Relaxed structures from a DFT study of these cases:
- interstitial F in Al3Ti (I4/mmm)
- off-center F on Ti's site in Al3Ti (I4/mmm)
- off-center F on Al's site in Al3Ti (I4/mmm)

They can include metastable forms and reference structures, such as a clean host or a free molecule. Learned potentials proposed many of the starting structures, and made any amorphous part.

A periodic cell (Al192FTi64), relaxed in r2SCAN:
257
Lattice="0 0 17.1116 0 15.3065 8.5558 -15.3065 0 8.5558" pbc="T T T"
Al -1.914 0.009 2.166
Al -7.657 0.002 4.284
Al -3.828 0.002 4.294
Ti -5.742 1.916 4.282
Ti -1.913 1.917 4.285
Al -3.829 3.831 4.284
Ti -1.912 5.742 4.28
Al -9.566 0.001 6.418
Al -5.742 0 6.419
Al -1.912 0.001 6.417
Al -7.656 1.916 6.416
Al -3.827 1.916 6.419
Al -5.743 3.829 6.416
Al -1.912 3.829 6.417
Al -3.828 5.74 6.418
Al -1.913 7.65 6.421
Al -5.744 1.918 8.546
Al -1.909 1.916 8.547
Ti -11.472 0.004 8.558
Ti -7.655 0.001 8.554
Ti -3.827 0.001 8.554
Al -13.38 1.922 8.572
Al -9.564 1.917 8.557
Ti -11.474 3.833 8.559
Ti -7.657 3.83 8.554
Ti -3.827 3.828 8.554
Al -9.568 5.741 8.56
Al -5.743 5.738 8.557
Al -1.912 5.738 8.556
Ti -7.659 7.647 8.559
Ti -3.83 7.645 8.558
Al -5.749 9.553 8.572
Al -1.913 9.551 8.57
Al -1.91 13.39 8.651
Al -13.39 0.001 10.695
Al -9.565 0 10.695
Al -5.768 0.005 10.667
Al -1.897 0.007 10.675
Al -15.3 1.92 10.706
Al -11.475 1.915 10.698
Al -7.661 1.922 10.692
Al -3.832 1.942 10.667
Al -13.388 3.832 10.699
Al -9.569 3.831 10.695
Al -5.749 3.834 10.692
Al -1.907 3.831 10.694
Al -11.478 5.743 10.697
Al -7.658 5.743 10.695
Al -3.827 5.739 10.695
Al -5.742 7.648 10.698
Al -1.914 7.649 10.696
Al -9.569 7.652 10.697
Al -7.658 9.561 10.699
Al -3.828 9.563 10.695
Al 0.001 9.564 10.693
Al -5.747 11.473 10.706
Al -1.914 11.474 10.704
Al -3.836 13.394 10.722
Al -3.879 0.052 12.651
Al -15.304 0.002 12.84
Al -11.478 0 12.836
Al -7.656 0.003 12.837
Ti -13.391 1.914 12.833
Ti -9.566 1.915 12.834
Ti -5.763 1.937 12.821
Ti -1.902 1.934 12.826
Al -15.304 3.83 12.84
Al -11.479 3.828 12.836
Al -7.662 3.835 12.832
Al -3.829 3.829 12.837
Ti -13.391 5.741 12.835
Ti -9.569 5.742 12.834
Ti -5.741 5.739 12.834
Ti -1.912 5.739 12.834
Al -15.304 7.652 12.833
Al -11.478 7.652 12.833
Al -7.654 7.653 12.836
Al -3.827 7.651 12.836
Al 0.001 7.654 12.834
Ti -13.389 9.563 12.831
Ti -9.568 9.565 12.835
Ti -5.741 9.564 12.833
Ti -1.913 9.565 12.832
Al -11.479 11.478 12.833
Al -7.657 11.477 12.84
Al -3.828 11.477 12.84
Al 0 11.479 12.839
Ti -9.569 13.392 12.836
Ti -5.744 13.393 12.84
Ti -1.913 13.393 12.836
Al -13.39 0 14.971
Al -5.739 0.019 14.966
Al -15.304 1.915 14.972
Al -11.477 1.914 14.972
Al -7.659 1.918 14.973
Al -3.845 1.913 14.966
Al -13.391 3.827 14.973
Al -9.568 3.829 14.973
Al -5.745 3.833 14.973
Al -1.913 3.812 14.98
Al -15.304 5.74 14.973
Al -11.477 5.738 14.972
Al -7.655 5.742 14.973
Al -3.824 5.738 14.973
Al 0 5.738 14.97
Al -13.386 7.646 14.973
Al -9.565 7.65 14.972
Al -5.74 7.65 14.972
Al -1.912 7.651 14.971
Al -15.288 9.543 14.975
Al -11.473 9.559 14.973
Al -7.654 9.564 14.973
Al -3.827 9.563 14.971
Al 0 9.565 14.971
Al -13.37 11.461 14.975
Al -9.566 11.478 14.973
Al -5.741 11.477 14.972
Al -1.914 11.477 14.971
Al -11.477 13.393 14.977
Al -7.655 13.392 14.973
Al -3.828 13.392 14.973
Al -1.767 0.296 15.061
Ti -15.301 0.002 17.104
Ti -11.476 0 17.11
Ti -7.664 0.005 17.118
Ti -0.002 0.008 17.104
Al -13.389 1.915 17.109
Al -9.569 1.917 17.11
Al -5.75 1.924 17.117
Ti -15.303 3.828 17.11
Ti -11.478 3.828 17.11
Ti -7.657 3.83 17.111
Ti -3.832 3.837 17.118
Al -13.39 5.739 17.111
Al -9.567 5.741 17.111
Al -5.743 5.742 17.11
Al -1.912 5.74 17.111
Ti -15.302 7.646 17.113
Ti -3.827 7.649 17.11
Ti -11.479 7.652 17.111
Ti -7.655 7.651 17.11
Al -13.389 9.563 17.114
Al -9.566 9.563 17.111
Al -5.741 9.562 17.109
Al -1.913 9.562 17.108
Ti -15.305 11.478 17.105
Ti -11.473 11.476 17.113
Ti -7.655 11.476 17.11
Ti -3.829 11.474 17.104
Ti 0 11.48 17.112
Al -13.378 13.393 17.126
Al -9.564 13.392 17.111
Al -5.743 13.389 17.103
Al -1.913 13.393 17.103
Ti -3.852 0.025 17.155
Al -1.917 1.945 17.208
Al -13.386 0.005 19.246
Al -15.298 1.915 19.247
Al -11.477 1.917 19.248
Al -13.388 3.831 19.246
Al -9.567 3.83 19.249
Al -15.303 5.744 19.247
Al -11.479 5.742 19.248
Al -7.656 5.74 19.249
Al -13.391 7.653 19.249
Al -9.569 7.652 19.248
Al -5.744 7.651 19.248
Al -1.913 7.653 19.249
Al -11.48 9.565 19.249
Al -7.658 9.562 19.246
Al -3.832 9.56 19.246
Al -13.391 11.479 19.249
Al -9.57 11.476 19.247
Al -5.742 11.471 19.247
Al -1.915 11.461 19.233
Al -7.658 13.386 19.25
Al -3.833 13.376 19.231
Al -9.569 0.003 19.252
Al -5.75 0.008 19.265
Al -7.66 1.918 19.254
Al -3.834 1.923 19.265
Al -5.744 3.833 19.254
Al -1.912 3.844 19.267
Al -3.83 5.743 19.252
Al -15.3 13.394 19.26
Al -11.475 13.394 19.251
Ti -1.881 13.361 21.3
Al -15.299 0.019 21.405
Al -11.476 0.001 21.387
Ti -13.377 1.924 21.384
Ti -9.568 1.916 21.39
Al -15.294 3.84 21.375
Al -11.473 3.834 21.383
Al -7.656 3.829 21.39
Ti -13.387 5.746 21.387
Ti -9.568 5.742 21.388
Ti -5.743 5.741 21.39
Al -7.661 7.646 21.383
Al -3.828 7.65 21.387
Al -11.482 7.655 21.385
Ti -13.395 9.568 21.387
Ti -9.573 9.561 21.387
Ti -5.75 9.551 21.384
Ti -1.914 9.564 21.388
Al -11.48 11.479 21.39
Al -7.667 11.467 21.375
Al -3.845 11.472 21.405
Ti -13.391 13.393 21.388
Ti -9.566 13.392 21.39
Ti -5.761 13.382 21.382
F -2.583 14.063 23.106
Al -13.371 0.015 23.528
Al -11.472 1.92 23.53
Al -15.195 2.005 23.519
Al -9.566 3.83 23.528
Al -13.355 3.866 23.529
Al -7.657 5.739 23.528
Al -11.47 5.751 23.528
Al -9.577 7.644 23.528
Al -5.747 7.645 23.53
Al -13.393 7.654 23.527
Al -7.692 9.528 23.529
Al -3.842 9.544 23.528
Al -11.481 9.567 23.527
Al -5.831 11.368 23.519
Al -13.392 11.48 23.527
Al -9.564 11.48 23.526
Al -15.304 13.394 23.527
Al -11.478 13.392 23.527
Al -7.638 13.393 23.536
Al -9.564 15.304 23.529
Al -1.892 11.38 23.558
Al -4.123 13.247 23.617
Ti -15.293 3.841 25.675
Al -13.387 5.747 25.672
Ti -15.304 7.65 25.666
Ti -11.481 7.654 25.668
Al -13.392 9.566 25.664
Al -9.573 9.56 25.672
Ti -11.477 11.478 25.666
Ti -7.667 11.467 25.675
Ti -3.834 11.481 25.66
Al -13.389 13.393 25.663
Al -9.567 13.392 25.667
Al -5.772 13.397 25.763
Al -15.302 5.743 27.809
Al -13.391 7.654 27.807
Al -15.301 9.56 27.803
Al -11.481 9.564 27.807
Al -13.387 11.474 27.803
Al -9.569 11.475 27.809
Al -15.287 13.395 27.788
Al -11.48 13.393 27.805
Al -7.67 13.392 27.823
Al -15.3 11.473 29.948
Ti -13.391 13.394 29.944
Al -15.207 13.372 32.114

A periodic cell (Al192FTi64), relaxed in r2SCAN:
257
Lattice="0 0 17.1116 0 15.3065 8.5558 -15.3065 0 8.5558" pbc="T T T"
Al -3.868 0.005 4.344
Ti -5.77 1.926 4.301
Ti -1.913 1.928 4.289
Al -3.843 3.837 4.297
Ti -1.913 5.735 4.277
Al 0 7.651 4.275
Al -1.913 0.001 6.437
Al -7.661 1.917 6.422
Al -3.837 1.918 6.43
Al -5.748 3.833 6.423
Al -1.913 3.83 6.42
Al -3.829 5.743 6.419
Al -1.913 7.651 6.414
Ti -11.49 0 8.559
Ti -7.658 -0.001 8.559
Ti -3.829 0 8.561
Al -13.39 1.919 8.561
Al -9.571 1.913 8.559
Al -5.745 1.915 8.561
Al -1.913 1.915 8.558
Ti -11.479 3.829 8.558
Ti -7.658 3.828 8.558
Ti -3.829 3.829 8.555
Al -9.568 5.742 8.556
Al -5.744 5.741 8.555
Al -1.913 5.742 8.555
Ti -7.656 7.652 8.556
Ti -3.83 7.652 8.554
Al -5.746 9.559 8.555
Al -1.913 9.558 8.551
Ti -3.838 11.46 8.553
Al -9.569 -0.001 10.696
Al -5.745 -0.001 10.692
Al -1.913 -0.001 10.69
Al -11.481 1.911 10.7
Al -7.658 1.913 10.695
Al -3.828 1.915 10.689
Al -9.568 3.827 10.696
Al -5.745 3.829 10.691
Al -1.913 3.832 10.687
Al -13.362 3.854 10.709
Al -7.656 5.741 10.694
Al -3.831 5.745 10.689
Al -11.468 5.752 10.697
Al -9.563 7.658 10.694
Al -5.744 7.653 10.694
Al -1.913 7.653 10.692
Al -7.654 9.567 10.695
Al -3.83 9.56 10.694
Al -5.741 11.478 10.697
Al -1.913 11.462 10.694
Al -3.815 13.391 10.69
Al -0.012 13.391 10.69
Al -15.219 1.97 10.772
Al -1.913 15.292 11.051
Ti -9.565 1.914 12.836
Ti -5.743 1.914 12.829
Ti -1.913 1.923 12.816
Al -11.467 3.837 12.841
Al -7.655 3.829 12.832
Al -3.835 3.838 12.805
Ti -13.384 5.748 12.838
Ti -9.562 5.745 12.835
Ti -5.747 5.746 12.829
Ti -1.913 5.751 12.821
Al -11.475 7.656 12.834
Al -7.655 7.657 12.832
Al -3.831 7.656 12.831
Ti -13.391 9.562 12.831
Ti -9.565 9.566 12.833
Ti -5.743 9.567 12.833
Ti -1.913 9.562 12.834
Al -11.478 11.475 12.83
Al -7.657 11.477 12.835
Al -3.831 11.475 12.831
Ti -9.567 13.39 12.834
Ti -5.749 13.387 12.84
Al -7.661 15.303 12.838
Al -15.265 0.005 12.9
Ti -13.363 1.926 12.857
Al -15.29 3.837 12.852
Ti -1.913 13.37 12.86
Al -3.844 1.924 14.938
Al -1.913 3.899 14.885
Al -5.75 0 14.963
Al -15.296 1.918 14.986
Al -11.472 1.917 14.978
Al -7.655 1.916 14.972
Al -13.385 3.833 14.979
Al -9.562 3.829 14.976
Al -5.747 3.834 14.969
Al -15.304 5.743 14.975
Al -11.473 5.743 14.975
Al -7.655 5.744 14.972
Al -3.843 5.754 14.965
Al -13.388 7.651 14.971
Al -9.565 7.655 14.973
Al -5.746 7.659 14.972
Al -1.913 7.653 14.97
Al -15.301 9.56 14.969
Al -11.475 9.563 14.972
Al -7.655 9.568 14.974
Al -3.829 9.565 14.973
Al -13.385 11.468 14.967
Al -9.568 11.477 14.973
Al -5.743 11.477 14.975
Al -1.913 11.472 14.978
Al -11.478 13.387 14.97
Al -7.659 13.389 14.977
Al -3.832 13.387 14.982
Al -9.571 15.305 14.976
Al -5.756 15.305 14.988
Al -1.913 2.087 16.793
Ti -15.304 0 17.116
Ti -11.475 -0.001 17.115
Ti -7.643 0 17.115
Al -13.388 1.915 17.117
Al -9.562 1.913 17.115
Al -5.743 1.919 17.117
Ti -15.305 3.829 17.111
Ti -11.475 3.828 17.114
Ti -7.654 3.829 17.113
Ti -3.849 3.839 17.107
Al -13.39 5.741 17.111
Al -9.565 5.742 17.112
Al -5.748 5.747 17.113
Al -1.913 5.734 17.111
Ti -3.826 7.649 17.111
Ti 0 7.649 17.111
Ti -15.304 7.652 17.11
Ti -11.477 7.652 17.111
Ti -7.655 7.656 17.112
Al -13.387 9.559 17.111
Al -9.566 9.565 17.112
Al -5.741 9.565 17.112
Al -1.913 9.563 17.112
Ti -15.295 11.46 17.109
Ti -11.476 11.474 17.112
Ti -7.656 11.477 17.112
Ti -3.827 11.477 17.112
Ti 0.001 11.477 17.112
Al -13.378 13.372 17.11
Al -9.57 13.392 17.113
Al -5.744 13.391 17.115
Al -1.913 13.391 17.117
Ti -15.245 15.288 17.08
F -1.913 0.581 17.883
Al -13.388 -0.001 19.247
Al -15.305 1.915 19.244
Al -13.388 3.829 19.247
Al -1.913 3.78 19.224
Al -15.302 5.745 19.244
Al -1.913 7.648 19.249
Al -13.389 7.653 19.25
Al -7.654 9.564 19.25
Al -3.827 9.562 19.248
Al 0 9.562 19.248
Al -5.742 11.476 19.248
Al -1.913 11.476 19.248
Al -3.83 13.39 19.247
Al -9.564 -0.001 19.251
Al -11.475 1.913 19.25
Al -7.652 1.911 19.256
Al -3.914 1.97 19.328
Al -9.565 3.827 19.252
Al -5.771 3.854 19.264
Al -11.477 5.741 19.25
Al -3.822 5.73 19.254
Al -0.005 5.73 19.254
Al -7.665 5.752 19.253
Al -9.57 7.658 19.25
Al -5.739 7.65 19.251
Al -15.303 9.56 19.25
Al -11.479 9.567 19.25
Al -13.392 11.478 19.252
Al -9.567 11.477 19.251
Al -11.478 13.391 19.254
Al -7.656 13.39 19.25
Al -13.403 15.296 19.265
Ti -13.39 1.914 21.385
Ti -9.568 1.914 21.392
Al -15.298 3.838 21.361
Al -11.478 3.829 21.388
Al -7.666 3.837 21.396
Ti -13.386 5.746 21.385
Ti -9.571 5.745 21.39
Ti -5.749 5.748 21.394
Al -15.302 7.656 21.386
Al -11.478 7.657 21.388
Al -7.658 7.656 21.39
Al -3.827 7.651 21.387
Ti -13.39 9.567 21.389
Ti -9.568 9.566 21.389
Ti -5.742 9.562 21.387
Ti -1.913 9.563 21.387
Al -15.302 11.475 21.387
Al -11.477 11.477 21.391
Al -7.655 11.475 21.386
Al -3.831 11.474 21.379
Ti -13.384 13.387 21.396
Ti -9.566 13.39 21.39
Ti -5.745 13.387 21.383
Ti -1.913 13.39 21.384
Al -11.472 15.303 21.394
Al -7.655 15.305 21.388
Al -3.832 15.303 21.367
Al -13.383 0 23.518
Al -15.289 1.924 23.494
Al -11.478 1.916 23.528
Al -13.386 3.834 23.525
Al -9.571 3.829 23.531
Al -11.478 5.744 23.528
Al -7.66 5.743 23.531
Al -15.29 5.754 23.521
Al -13.387 7.659 23.527
Al -9.568 7.655 23.529
Al -5.745 7.651 23.527
Al -15.305 9.565 23.528
Al -11.478 9.568 23.53
Al -7.658 9.563 23.528
Al -3.832 9.56 23.525
Al -13.39 11.477 23.531
Al -9.565 11.477 23.529
Al -5.748 11.468 23.522
Al -1.913 11.457 23.507
Al -15.301 13.387 23.538
Al -11.474 13.389 23.532
Al -7.655 13.387 23.526
Al -3.852 13.382 23.511
Al -13.377 15.305 23.544
Al -9.562 15.305 23.531
Al -1.913 15.281 23.462
Al -1.913 13.3 25.549
Ti -3.888 15.288 25.636
Ti -15.284 3.839 25.663
Al -13.386 5.747 25.669
Ti -11.478 7.656 25.668
Al -13.392 9.565 25.668
Al -9.567 9.565 25.668
Ti -11.477 11.477 25.668
Ti -7.657 11.474 25.668
Al -13.389 13.391 25.671
Al -9.563 13.392 25.669
Al -5.755 13.372 25.666
Al -13.394 7.65 27.807
Al -11.479 9.564 27.805
Al -13.391 11.476 27.804
Al -9.566 11.477 27.806
Al -15.303 13.39 27.803
Al -11.477 13.39 27.806
Al -7.655 13.391 27.81
Al -5.73 15.296 27.821
Al -15.302 11.474 29.935
Ti -13.388 13.387 29.939
Al -15.301 15.303 29.923
Al -11.478 15.305 29.944
Al -15.281 13.382 32.067

A periodic cell (Al192FTi63), relaxed in r2SCAN:
256
Lattice="0 0 17.1116 0 15.3065 8.5558 -15.3065 0 8.5558" pbc="T T T"
Al -1.947 0.001 2.143
Al -0.004 1.967 2.145
Al 0.001 0.001 4.23
Al -7.653 0 4.278
Al -3.828 0.001 4.267
Ti -1.907 1.912 4.26
Al -3.826 3.825 4.279
Al 0.001 3.836 4.274
Al 0 7.652 4.279
Al -9.573 -0.001 6.416
Al -5.74 0 6.415
Al -1.911 0.001 6.406
Al -7.655 1.912 6.417
Al -3.826 1.91 6.413
Al 0 1.911 6.408
Al -5.74 3.826 6.417
Al -1.91 3.826 6.414
Al -3.827 5.738 6.417
Al 0 5.742 6.418
Al -1.914 7.654 6.418
Al 0.001 9.573 6.412
Ti -7.653 -0.001 8.556
Ti -3.827 0 8.555
Ti -0.001 -0.001 8.552
Al -9.563 1.918 8.557
Al -5.739 1.913 8.554
Al -1.912 1.91 8.552
Ti -11.479 3.827 8.568
Ti -7.653 3.827 8.557
Ti -3.823 3.822 8.557
Ti -0.001 3.826 8.556
Al -9.564 5.742 8.558
Al -5.738 5.739 8.556
Al -1.913 5.739 8.554
Ti -7.651 7.655 8.556
Ti -3.825 7.654 8.555
Ti 0 7.652 8.555
Al -5.736 9.571 8.556
Al -1.913 9.571 8.557
Al -13.437 1.87 8.681
Al -5.746 0 10.692
Al -1.912 -0.001 10.698
Al -11.455 1.929 10.706
Al -7.652 1.916 10.696
Al -3.828 1.909 10.698
Al -0.001 1.911 10.694
Al -9.557 3.836 10.697
Al -5.74 3.828 10.695
Al -1.914 3.826 10.696
Al -13.378 3.851 10.706
Al -11.471 5.749 10.697
Al -7.649 5.744 10.694
Al -3.827 5.742 10.695
Al 0 5.745 10.691
Al -9.562 7.657 10.694
Al -5.738 7.657 10.692
Al -1.914 7.655 10.693
Al -7.65 9.569 10.692
Al -3.825 9.568 10.691
Al 0 9.57 10.693
Al -5.739 11.482 10.691
Al -1.917 11.484 10.681
Al -3.822 13.389 10.681
Al 0.001 13.359 10.699
Al -11.47 0.001 12.829
Al -7.654 0 12.834
Ti -13.395 1.911 12.819
Ti -9.558 1.918 12.839
Ti -5.75 1.92 12.831
Al -11.477 3.83 12.842
Al -7.653 3.833 12.834
Al -3.829 3.829 12.833
Al -0.004 3.845 12.8
Ti -13.388 5.748 12.839
Ti -9.562 5.745 12.837
Ti -5.741 5.744 12.832
Ti -1.921 5.752 12.83
Al -11.473 7.653 12.834
Al -7.65 7.656 12.832
Al -3.829 7.658 12.832
Al 0 7.653 12.834
Ti -13.387 9.556 12.831
Ti -9.562 9.565 12.832
Ti -5.737 9.569 12.832
Ti -1.913 9.564 12.833
Al -11.478 11.478 12.833
Al -7.648 11.477 12.832
Al -3.823 11.484 12.831
Al 0.001 11.478 12.822
Ti -9.555 13.385 12.83
Ti -5.742 13.393 12.833
Ti -1.909 13.397 12.82
Ti -1.909 1.904 12.86
Al -0.038 2.03 14.923
Al -13.395 0 14.963
Al -9.565 0 14.973
Al -5.733 0.001 14.968
Al -11.479 1.91 14.97
Al -7.652 1.914 14.974
Al -3.848 1.941 14.982
Al -13.396 3.827 14.97
Al -9.566 3.828 14.975
Al -5.752 3.836 14.973
Al -1.949 3.85 14.991
Al -11.478 5.741 14.975
Al -7.655 5.744 14.974
Al -0.001 5.733 14.972
Al -3.838 5.755 14.972
Al -13.393 7.654 14.974
Al -9.563 7.652 14.974
Al -5.741 7.658 14.973
Al -1.913 7.654 14.973
Al -11.471 9.555 14.973
Al -7.649 9.565 14.973
Al -3.825 9.57 14.971
Al 0 9.567 14.971
Al -13.366 11.459 14.982
Al -9.552 11.469 14.972
Al -5.737 11.481 14.971
Al -1.908 11.482 14.968
Al -11.456 13.358 14.991
Al -7.652 13.393 14.973
Al -3.825 13.398 14.968
Al 0.001 13.396 14.962
Ti -11.481 -0.001 17.112
Ti -7.654 0 17.111
Ti -3.827 0.002 17.103
Al -13.395 1.911 17.107
Al -9.568 1.913 17.111
Al -5.739 1.915 17.114
Al -1.869 1.88 17.128
Ti -11.483 3.824 17.113
Ti -7.655 3.827 17.113
Ti -3.833 3.831 17.114
Ti -0.008 3.868 17.124
Al -13.394 5.739 17.111
Al -9.568 5.739 17.114
Al -5.744 5.743 17.114
Al -1.924 5.749 17.115
Ti -11.48 7.652 17.113
Ti -7.653 7.653 17.112
Ti -3.83 7.657 17.112
Ti -0.001 7.654 17.112
Al -13.392 9.567 17.114
Al -9.563 9.562 17.114
Al -5.738 9.568 17.112
Al -1.914 9.568 17.109
Ti -15.304 11.479 17.103
Ti -11.475 11.474 17.114
Ti -7.649 11.476 17.112
Ti -3.823 11.484 17.113
Ti 0 11.479 17.111
Al -13.427 13.438 17.128
Al -9.557 13.382 17.115
Al -5.739 13.393 17.109
Al -1.911 13.395 17.107
Ti -11.439 15.298 17.124
Al -9.561 0 19.246
Al -5.736 0 19.249
Al -3.832 1.924 19.243
Al -1.928 3.844 19.247
Al 0 9.56 19.248
Al -13.382 11.475 19.243
Al -11.462 13.379 19.247
Al -13.396 -0.001 19.25
Al -11.481 1.913 19.253
Al -7.653 1.913 19.25
Al -13.393 3.825 19.253
Al -9.568 3.826 19.254
Al -5.746 3.83 19.251
Al -11.481 5.738 19.254
Al -7.656 5.739 19.252
Al -3.835 5.748 19.253
Al -0.002 5.744 19.255
Al -13.393 7.654 19.25
Al -9.567 7.65 19.252
Al -5.744 7.654 19.252
Al -1.918 7.655 19.252
Al -11.477 9.561 19.251
Al -7.653 9.563 19.252
Al -3.83 9.565 19.251
Al -9.558 11.471 19.253
Al -5.742 11.477 19.251
Al -1.911 11.478 19.252
Al -7.651 13.389 19.252
Al -3.829 13.395 19.252
Al -0.001 13.394 19.253
Al -13.339 15.302 19.257
Al -9.562 15.304 19.255
Al -15.305 0.002 21.382
Ti -13.392 1.914 21.393
Ti -9.564 1.915 21.39
Ti -5.745 1.915 21.391
Al -11.482 3.824 21.403
Al -7.655 3.827 21.391
Ti -13.392 5.742 21.39
Ti -9.57 5.736 21.394
Ti -5.743 5.739 21.392
Ti -1.917 5.746 21.393
Al -7.657 7.65 21.392
Al -11.479 7.652 21.391
Al -3.833 7.65 21.39
Ti -13.391 9.562 21.391
Ti -9.567 9.563 21.392
Ti -5.744 9.562 21.389
Ti -1.922 9.553 21.384
Al -11.481 11.481 21.391
Al -7.656 11.473 21.39
Al -3.832 11.475 21.384
Al -0.003 11.456 21.372
Ti -13.395 13.4 21.371
Ti -9.56 13.389 21.393
Ti -5.753 13.385 21.384
Ti -1.912 13.395 21.407
Al -3.851 15.303 21.372
Al -9.565 3.825 23.533
Al -11.481 5.741 23.533
Al -7.655 5.737 23.531
Al -5.744 7.649 23.531
Al -13.394 7.652 23.529
Al -9.569 7.652 23.531
Al -11.48 9.566 23.528
Al -7.657 9.563 23.531
Al -3.835 9.555 23.528
Al -13.397 11.48 23.524
Al -9.568 11.479 23.529
Al -5.751 11.471 23.528
Al -1.945 11.453 23.53
Al -0.016 13.256 23.473
Al -11.481 13.397 23.525
Al -7.652 13.393 23.53
Al -3.853 13.361 23.53
Al -2.051 15.29 23.473
Al -11.494 1.912 23.556
Al -13.394 3.812 23.556
F -14.793 0.514 24.48
Al -1.812 13.495 25.639
Al -13.388 5.743 25.669
Ti -11.479 7.654 25.668
Al -13.393 9.567 25.666
Al -9.568 9.569 25.668
Ti -11.484 11.484 25.669
Ti -7.653 11.481 25.667
Ti -3.811 11.495 25.665
Al -13.396 13.395 25.664
Al -9.567 13.393 25.665
Al -5.736 13.394 25.668
Al -13.39 7.654 27.807
Al -11.478 9.567 27.807
Al -13.397 11.479 27.81
Al -9.565 11.479 27.807
Al -11.48 13.392 27.808
Al -7.651 13.393 27.804
Al -11.461 15.302 29.912
Ti -13.403 13.398 29.971
Al -13.276 15.268 32.034
